Relaxed point defects in Fe5Co3 (Im-3m)

Each is one defect in a periodic cell, named by the atoms that it adds and removes. Nearby atoms may have rearranged, and its site needn't be the most stable one. Unless it was free, the lattice is the bulk crystal's, which may come from another functional.

One Fe vacancy (Co24Fe39, net moment 152 μB), relaxed in r2SCAN:
63
Lattice="5.6723 5.6723 -5.6723 5.6723 5.6723 5.6723 5.6723 -5.6723 5.6723" pbc="T T T"
Fe 4.297 4.297 -4.297
Fe 2.836 2.836 -2.836
Co 5.672 2.846 -2.846
Co 5.672 5.672 -2.822
Fe 1.375 1.375 -1.375
Fe 4.254 1.421 -1.421
Fe 7.091 1.421 -1.421
Fe 4.251 4.251 -1.418
Fe 7.093 4.251 -1.418
Fe 7.093 7.093 -1.418
Co 2.851 0 0
Fe 5.672 0 0
Co 8.494 0 0
Co 2.826 2.826 0
Co 5.672 2.836 0
Co 8.519 2.826 0
Fe 5.672 5.672 0
Co 8.508 5.672 0
Co 8.519 8.519 0
Fe 1.375 -1.375 1.375
Fe 4.254 -1.421 1.421
Fe 7.091 -1.421 1.421
Fe 1.375 1.375 1.375
Fe 4.254 1.421 1.421
Fe 7.091 1.421 1.421
Fe 9.969 1.375 1.375
Fe 4.251 4.251 1.418
Fe 7.093 4.251 1.418
Fe 9.923 4.254 1.421
Fe 7.093 7.093 1.418
Fe 9.923 7.091 1.421
Fe 2.836 -2.836 2.836
Co 5.672 -2.846 2.846
Co 2.826 0 2.826
Co 5.672 0 2.836
Co 8.519 0 2.826
Fe 2.836 2.836 2.836
Co 5.672 2.846 2.846
Fe 8.508 2.836 2.836
Co 11.345 2.826 2.826
Co 5.672 5.672 2.822
Co 8.498 5.672 2.846
Co 11.345 5.672 2.836
Fe 4.297 -4.297 4.297
Fe 4.251 -1.418 4.251
Fe 7.093 -1.418 4.251
Fe 4.251 1.418 4.251
Fe 7.093 1.418 4.251
Fe 9.923 1.421 4.254
Fe 4.297 4.297 4.297
Fe 7.048 4.297 4.297
Fe 9.926 4.251 4.251
Fe 12.763 4.251 4.251
Co 5.672 -2.822 5.672
Fe 5.672 0 5.672
Co 8.508 0 5.672
Co 5.672 2.822 5.672
Co 8.498 2.846 5.672
Co 11.345 2.836 5.672
Fe 7.093 -1.418 7.093
Fe 7.093 1.418 7.093
Fe 9.923 1.421 7.091
Co 8.519 0 8.519

One Co vacancy (Co23Fe40, net moment 151.9 μB), relaxed in r2SCAN:
63
Lattice="5.6723 5.6723 -5.6723 5.6723 5.6723 5.6723 5.6723 -5.6723 5.6723" pbc="T T T"
Fe 2.836 2.836 -2.836
Co 5.672 2.836 -2.836
Co 5.672 5.652 -2.836
Co 8.499 5.681 -2.836
Fe 4.25 1.419 -1.413
Fe 7.095 1.419 -1.413
Fe 7.095 4.253 -1.413
Fe 9.922 4.259 -1.419
Fe 9.924 7.087 -1.415
Co 2.836 0 0
Co 8.508 0 0
Fe 11.345 0.006 0.006
Co 5.672 2.836 0.002
Co 8.518 2.836 0.009
Co 8.508 5.672 0
Fe 11.345 5.666 0.006
Fe 4.25 -1.413 1.419
Fe 7.095 -1.413 1.419
Fe 4.252 1.415 1.415
Fe 7.093 1.415 1.415
Fe 7.093 4.258 1.415
Fe 7.095 7.086 1.419
Fe 9.922 7.092 1.413
Fe 9.97 1.456 1.456
Fe 12.719 1.456 1.456
Fe 9.97 4.216 1.456
Fe 12.719 4.216 1.456
Fe 2.836 -2.836 2.836
Co 5.672 -2.836 2.836
Co 5.672 0.002 2.836
Co 8.518 0.009 2.836
Fe 2.855 2.836 2.836
Co 5.672 2.836 2.836
Fe 8.49 2.836 2.836
Co 5.672 5.671 2.836
Co 8.518 5.664 2.836
Co 11.345 5.693 2.836
Co 14.171 5.664 2.836
Fe 9.97 1.456 4.216
Fe 12.719 1.456 4.216
Fe 9.97 4.216 4.216
Fe 12.719 4.216 4.216
Fe 7.095 -1.413 4.253
Fe 9.922 -1.419 4.259
Fe 7.093 1.415 4.258
Fe 7.093 4.258 4.258
Fe 15.597 4.258 4.258
Fe 7.095 7.086 4.253
Fe 15.594 7.086 4.253
Co 5.672 -2.836 5.652
Co 8.499 -2.836 5.681
Co 8.508 0 5.672
Fe 11.345 0.006 5.666
Co 5.672 2.836 5.671
Co 8.518 2.836 5.664
Co 11.345 2.836 5.693
Co 14.171 2.836 5.664
Fe 11.345 5.666 5.666
Fe 9.924 -1.415 7.087
Fe 7.095 1.419 7.086
Fe 9.922 1.413 7.092
Fe 7.095 4.253 7.086
Fe 15.594 4.253 7.086
